Relaxed surfaces of Zr2TiN (R-3m)

Miller indices refer to the conventional cell with roughly a = 3.2 Å, c = 22.3 Å. A slab's termination, or an adsorbate's site, needn't be the most stable one. Unless it was free, the lattice is the bulk crystal's, which may come from another functional.

A (10-14) slab (4 N, 4 Ti and 8 Zr atoms), relaxed in RPBE:
16
Lattice="3.2199 0 0 0 8.5634 0 0 0 23.0465" pbc="T T F"
Zr 1.61 3.348 7.52
N 0 4.867 7.65
Ti 0 0.737 8.11
Zr 1.61 6.397 8.073
Zr 0 4.444 9.996
Ti 1.61 1.81 10.242
N 1.61 6.076 10.231
Zr 0 7.688 10.554
Zr 1.61 5.686 12.494
Ti 0 3.001 12.807
N 0 7.298 12.817
Zr 1.61 0.367 13.052
Ti 1.61 4.074 14.939
Zr 0 6.976 14.974
N 1.61 8.507 15.398
Zr 0 1.462 15.528

A (10-14) slab with H added as an adsorbate (1 H, 8 N, 8 Ti and 16 Zr atoms, net moment 1.1 μB), relaxed in RPBE with the first 16 atoms held:
33
Lattice="6.4397 0 0 0 8.5634 0 0 0 23.0465" pbc="T T F"
Zr 1.61 3.348 6.27
Zr 4.83 3.348 6.27
N 0 4.867 6.4
N 3.22 4.867 6.4
Zr 1.61 6.397 6.823
Zr 4.83 6.397 6.823
Ti 0 0.737 6.86
Ti 3.22 0.737 6.86
Zr 0 4.444 8.746
Zr 3.22 4.444 8.746
Ti 1.61 1.81 8.992
Ti 4.83 1.81 8.992
N 1.61 6.076 8.981
N 4.83 6.076 8.981
Zr 0 7.688 9.304
Zr 3.22 7.688 9.304
Zr 1.61 5.68 11.244
Zr 4.829 5.677 11.243
Ti 0.017 2.999 11.57
Ti 3.202 2.999 11.567
N 3.222 7.292 11.566
N 6.438 7.292 11.566
Zr 1.609 0.36 11.805
Zr 4.83 0.364 11.806
Ti 1.61 4.047 13.72
Ti 4.829 4.072 13.683
Zr 3.221 6.965 13.722
Zr 6.436 6.964 13.723
N 1.609 8.483 14.138
N 4.829 8.501 14.14
Zr 0.012 1.453 14.297
Zr 3.207 1.454 14.296
H 1.611 2.611 15.13

A (10-14) slab with H added as an adsorbate (1 H, 8 N, 8 Ti and 16 Zr atoms, net moment 1.2 μB), relaxed in RPBE with the first 16 atoms held:
33
Lattice="6.4397 0 0 0 8.5634 0 0 0 23.0465" pbc="T T F"
Zr 1.61 3.348 6.27
Zr 4.83 3.348 6.27
N 0 4.867 6.4
N 3.22 4.867 6.4
Zr 1.61 6.397 6.823
Zr 4.83 6.397 6.823
Ti 0 0.737 6.86
Ti 3.22 0.737 6.86
Zr 0 4.444 8.746
Zr 3.22 4.444 8.746
Ti 1.61 1.81 8.992
Ti 4.83 1.81 8.992
N 1.61 6.076 8.981
N 4.83 6.076 8.981
Zr 0 7.688 9.304
Zr 3.22 7.688 9.304
Zr 1.607 5.69 11.248
Zr 4.833 5.69 11.248
Ti 0 2.998 11.565
Ti 3.22 3.024 11.599
N 0 7.3 11.582
N 3.22 7.3 11.563
Zr 1.613 0.369 11.802
Zr 4.827 0.369 11.802
Ti 1.534 4.107 13.726
Ti 4.905 4.107 13.726
Zr 3.22 6.984 13.721
Zr 0 6.945 13.754
N 1.605 8.507 14.137
N 4.835 8.507 14.137
Zr 0 1.459 14.274
Zr 3.22 1.475 14.277
H 0 5.034 14.672

A (10-14) slab with H added as an adsorbate (1 H, 8 N, 8 Ti and 16 Zr atoms, net moment 0.6 μB), relaxed in RPBE with the first 16 atoms held:
33
Lattice="6.4397 0 0 0 8.5634 0 0 0 23.0465" pbc="T T F"
Zr 1.61 3.348 6.27
Zr 4.83 3.348 6.27
N 0 4.867 6.4
N 3.22 4.867 6.4
Zr 1.61 6.397 6.823
Zr 4.83 6.397 6.823
Ti 0 0.737 6.86
Ti 3.22 0.737 6.86
Zr 0 4.444 8.746
Zr 3.22 4.444 8.746
Ti 1.61 1.81 8.992
Ti 4.83 1.81 8.992
N 1.61 6.076 8.981
N 4.83 6.076 8.981
Zr 0 7.688 9.304
Zr 3.22 7.688 9.304
Zr 1.61 5.69 11.248
Zr 4.83 5.699 11.233
Ti 3.253 2.995 11.569
Ti 6.406 2.995 11.569
N 0.004 7.29 11.579
N 3.216 7.29 11.579
Zr 1.61 0.357 11.802
Zr 4.83 0.355 11.809
Ti 1.61 4.053 13.676
Ti 4.83 4.108 13.71
Zr 3.247 6.959 13.767
Zr 6.412 6.959 13.767
N 1.61 8.49 14.131
N 4.83 8.535 14.13
Zr 0.002 1.464 14.271
Zr 3.218 1.464 14.271
H 4.83 5.835 14.681

A (10-14) slab (8 N, 8 Ti and 16 Zr atoms), relaxed in RPBE with the first 16 atoms held:
32
Lattice="6.4397 0 0 0 8.5634 0 0 0 23.0465" pbc="T T F"
Zr 1.61 3.348 6.27
Zr 4.83 3.348 6.27
N 0 4.867 6.4
N 3.22 4.867 6.4
Zr 1.61 6.397 6.823
Zr 4.83 6.397 6.823
Ti 0 0.737 6.86
Ti 3.22 0.737 6.86
Zr 0 4.444 8.746
Zr 3.22 4.444 8.746
Ti 1.61 1.81 8.992
Ti 4.83 1.81 8.992
N 1.61 6.076 8.981
N 4.83 6.076 8.981
Zr 0 7.688 9.304
Zr 3.22 7.688 9.304
Zr 1.61 5.682 11.246
Zr 4.829 5.681 11.247
Ti 0 2.998 11.562
Ti 3.218 2.998 11.56
N 0.001 7.295 11.567
N 3.219 7.295 11.567
Zr 1.609 0.364 11.802
Zr 4.83 0.363 11.804
Ti 1.61 4.07 13.691
Ti 4.829 4.07 13.691
Zr 3.219 6.971 13.725
Zr 6.439 6.97 13.726
N 1.609 8.504 14.146
N 4.829 8.503 14.147
Zr 0 1.457 14.28
Zr 3.22 1.458 14.279
